Relaxed structures: Im-3m Cs(111) on P63/mmc Sr(0001)

1 cell of Cs(111) on 4 of Sr(0001), with [01-1] along [11-20]; the film is strained by −1.8% and −1.8% in the plane and +1.9% along its normal. The learned potential PET-MAD placed the film on the substrate, for up to three pairs of terminations. DFT then relaxed up to 6 Å on each side of the interface, with the rest of the substrate held and the rest of the film rigid, and the same atoms of each slab alone.

The interface (Cs7Sr16), relaxed in r2SCAN+rVV10:
23
Lattice="8.5509 0 0 -4.2755 7.4053 0 0 0 38.4" pbc="T T F"
Sr 0.009 2.471 7.202
Sr 4.285 2.471 7.202
Sr -2.129 6.174 7.202
Sr 2.147 6.174 7.202
Sr 2.146 1.243 10.65
Sr 6.421 1.243 10.65
Sr 0.008 4.946 10.65
Sr 4.284 4.946 10.65
Sr 0.012 2.467 14.079
Sr 4.286 2.495 14.175
Sr -2.15 6.156 14.177
Sr 2.17 6.157 14.174
Sr 2.153 1.231 17.506
Sr 6.465 1.231 17.504
Sr 0.035 4.903 17.507
Sr 4.306 4.925 17.991
Cs 0.036 7.396 21.32
Cs 0.026 2.444 21.724
Cs 4.254 4.886 23.57
Cs -0.234 7.238 25.855
Cs -0.234 2.314 27.736
Cs 4.043 4.772 29.478
Cs -0.24 7.25 31.226

The strained slab of Im-3m Cs(111) alone (Cs7), relaxed in r2SCAN+rVV10:
7
Lattice="8.5509 0 0 -4.2755 7.4053 0 0 0 24" pbc="T T F"
Cs -0.286 7.223 6.646
Cs -0.29 2.278 8.383
Cs 3.986 4.745 10.109
Cs -0.29 7.211 11.982
Cs -0.291 2.287 13.864
Cs 3.986 4.745 15.605
Cs -0.297 7.224 17.354
